Relaxed structures: Fm-3m PbSe(100) on Fm-3m SnTe(100)

5 cells of PbSe(100) on 5 of SnTe(100), with [03-1] along [01-3]; the film is strained by +3.1% and +3.1% in the plane and −0.8% along its normal. The learned potential PET-MAD placed the film on the substrate, for up to three pairs of terminations. DFT then relaxed up to 6 Å on each side of the interface, with the rest of the substrate held and the rest of the film rigid, and the same atoms of each slab alone.

The interface (40 Pb, 40 Se, 35 Sn and 35 Te atoms), relaxed in r2SCAN+rVV10:
150
Lattice="4.4811 8.9622 0 -8.9622 4.4811 0 0 0 57.6" pbc="T T F"
Te -2.251 2.232 6.999
Te -6.732 6.713 6.999
Te -2.25 6.714 6.999
Te 2.231 6.714 6.999
Te -2.251 11.195 6.999
Sn 0 0.02 7.103
Sn -4.481 4.501 7.103
Sn 0 4.501 7.103
Sn -4.481 8.982 7.103
Sn 0 8.982 7.103
Sn -2.249 2.244 10.021
Sn -6.73 6.725 10.021
Sn -2.249 6.725 10.021
Sn 2.232 6.725 10.021
Sn -2.249 11.206 10.021
Te -4.497 4.472 10.086
Te -0.016 4.472 10.086
Te -4.497 8.953 10.086
Te -0.016 8.953 10.086
Te 4.465 8.953 10.086
Sn 0 0 13.32
Te -2.24 2.24 13.32
Sn -4.481 4.481 13.32
Sn 0 4.481 13.32
Te -6.722 6.722 13.32
Te -2.24 6.722 13.32
Te 2.24 6.722 13.32
Sn -4.481 8.962 13.32
Sn 0 8.962 13.32
Te -2.24 11.203 13.32
Te 0 0 16.489
Sn -2.24 2.24 16.489
Te -4.481 4.481 16.489
Te 0 4.481 16.489
Sn -6.722 6.722 16.489
Sn -2.24 6.722 16.489
Sn 2.24 6.722 16.489
Te -4.481 8.962 16.489
Te 0 8.962 16.489
Sn -2.24 11.203 16.489
Sn 0 0 19.657
Te -2.24 2.24 19.657
Sn -4.481 4.481 19.657
Sn 0 4.481 19.657
Te -6.722 6.722 19.657
Te -2.24 6.722 19.657
Te 2.24 6.722 19.657
Sn -4.481 8.962 19.657
Sn 0 8.962 19.657
Te -2.24 11.203 19.657
Te -4.488 13.419 22.828
Sn -2.199 2.213 22.941
Te -4.476 4.45 22.908
Te 0.001 4.463 22.921
Sn -6.756 6.678 22.942
Sn -2.239 6.72 22.855
Sn 2.27 6.755 22.915
Te -4.491 8.923 22.892
Te -0.014 8.941 22.905
Sn -2.278 11.239 22.912
Sn -4.427 4.527 25.919
Sn 0.056 4.6 25.936
Te 2.265 6.714 25.934
Sn -4.484 8.979 25.894
Sn -0.043 9.067 25.91
Te -2.277 11.2 25.934
Te -2.243 2.193 25.955
Te -6.744 6.678 25.953
Te -2.243 6.7 25.974
Sn 0 0.054 26.146
Se -8.938 4.494 29.128
Pb 0.256 3.022 29.27
Se -2.717 3.646 29.306
Pb -5.947 3.797 29.25
Se 0.841 6.249 29.325
Pb -2.419 6.616 29.312
Se -5.353 7.214 29.306
Pb 1.177 9.235 29.302
Se -1.742 9.805 29.319
Pb -5.172 10.158 29.289
Se 0.402 3.086 32.171
Pb -2.774 3.536 32.194
Se -5.884 4.003 32.163
Pb 0.778 6.193 32.223
Pb -5.45 7.075 32.187
Pb 4.401 8.881 32.231
Se 1.34 9.374 32.194
Pb -1.884 9.761 32.215
Se -4.96 10.307 32.189
Se -2.278 6.695 32.296
Pb 0.398 3.094 35.344
Se -2.739 3.542 35.344
Pb -5.876 3.99 35.344
Se 0.846 6.231 35.344
Pb -2.291 6.679 35.344
Se -5.428 7.127 35.344
Se 4.43 8.919 35.344
Pb 1.294 9.367 35.344
Se -1.843 9.815 35.344
Pb -4.98 10.264 35.344
Se 0.398 3.094 38.394
Pb -2.739 3.542 38.394
Se -5.876 3.99 38.394
Pb 0.846 6.231 38.394
Se -2.291 6.679 38.394
Pb -5.428 7.127 38.394
Pb 4.43 8.919 38.394
Se 1.294 9.367 38.394
Pb -1.843 9.815 38.394
Se -4.98 10.264 38.394
Pb 0.398 3.094 41.443
Se -2.739 3.542 41.443
Pb -5.876 3.99 41.443
Se 0.846 6.231 41.443
Pb -2.291 6.679 41.443
Se -5.428 7.127 41.443
Se 4.43 8.919 41.443
Pb 1.294 9.367 41.443
Se -1.843 9.815 41.443
Pb -4.98 10.264 41.443
Se 0.398 3.094 44.492
Pb -2.739 3.542 44.492
Se -5.876 3.99 44.492
Pb 0.846 6.231 44.492
Se -2.291 6.679 44.492
Pb -5.428 7.127 44.492
Pb 4.43 8.919 44.492
Se 1.294 9.367 44.492
Pb -1.843 9.815 44.492
Se -4.98 10.264 44.492
Pb 0.406 3.087 47.729
Se -2.74 3.527 47.706
Pb -5.868 3.983 47.729
Se 0.845 6.215 47.706
Pb -2.283 6.671 47.729
Se -5.428 7.112 47.706
Se 4.43 8.904 47.706
Pb 1.302 9.36 47.729
Se -1.843 9.8 47.706
Pb -4.971 10.256 47.729
Pb -2.744 3.54 50.545
Pb 0.84 6.229 50.545
Pb -5.433 7.125 50.545
Pb 4.425 8.917 50.545
Pb -1.848 9.814 50.545
Se 0.407 3.075 50.588
Se -5.867 3.971 50.588
Se -2.282 6.659 50.588
Se 1.303 9.348 50.588
Se -4.971 10.244 50.588

The strained slab of Fm-3m PbSe(100) alone (40 Pb and 40 Se atoms), relaxed in r2SCAN+rVV10:
80
Lattice="4.4811 8.9622 0 -8.9622 4.4811 0 0 0 34.56" pbc="T T F"
Se -2.651 3.591 6.615
Se -8.925 4.488 6.615
Se 0.936 6.279 6.614
Se -5.338 7.175 6.616
Se -1.754 9.864 6.614
Pb 0.261 2.985 6.678
Pb -6.014 3.88 6.68
Pb -2.426 6.569 6.679
Pb 1.156 9.257 6.68
Pb -5.116 10.154 6.678
Se 0.433 3.101 9.542
Pb -2.779 3.505 9.516
Se -5.841 3.997 9.543
Pb 0.807 6.194 9.515
Se -2.255 6.686 9.542
Pb -5.467 7.089 9.517
Pb 4.391 8.882 9.516
Se 1.33 9.375 9.543
Pb -1.881 9.778 9.514
Se -4.943 10.27 9.542
Pb 0.369 3.068 12.702
Se -2.768 3.516 12.702
Pb -5.905 3.964 12.702
Se 0.817 6.204 12.702
Pb -2.32 6.652 12.702
Se -5.457 7.101 12.702
Se 4.401 8.893 12.702
Pb 1.265 9.341 12.702
Se -1.872 9.789 12.702
Pb -5.009 10.237 12.702
Se 0.369 3.068 15.751
Pb -2.768 3.516 15.751
Se -5.905 3.964 15.751
Pb 0.817 6.204 15.751
Se -2.32 6.652 15.751
Pb -5.457 7.101 15.751
Pb 4.401 8.893 15.751
Se 1.265 9.341 15.751
Pb -1.872 9.789 15.751
Se -5.009 10.237 15.751
Pb 0.369 3.068 18.801
Se -2.768 3.516 18.801
Pb -5.905 3.964 18.801
Se 0.817 6.204 18.801
Pb -2.32 6.652 18.801
Se -5.457 7.101 18.801
Se 4.401 8.893 18.801
Pb 1.265 9.341 18.801
Se -1.872 9.789 18.801
Pb -5.009 10.237 18.801
Se 0.369 3.068 21.85
Pb -2.768 3.516 21.85
Se -5.905 3.964 21.85
Pb 0.817 6.204 21.85
Se -2.32 6.652 21.85
Pb -5.457 7.101 21.85
Pb 4.401 8.893 21.85
Se 1.265 9.341 21.85
Pb -1.872 9.789 21.85
Se -5.009 10.237 21.85
Pb 0.377 3.06 25.087
Se -2.769 3.501 25.064
Pb -5.897 3.957 25.087
Se 0.816 6.189 25.064
Pb -2.312 6.645 25.087
Se -5.457 7.085 25.064
Se 4.401 8.878 25.064
Pb 1.273 9.334 25.087
Se -1.872 9.774 25.064
Pb -5 10.23 25.087
Se 0.378 3.048 27.945
Pb -2.773 3.514 27.903
Se -5.896 3.945 27.945
Pb 0.811 6.203 27.903
Se -2.311 6.633 27.945
Pb -5.462 7.099 27.903
Pb 4.396 8.891 27.903
Se 1.274 9.322 27.945
Pb -1.877 9.787 27.903
Se -5 10.218 27.945
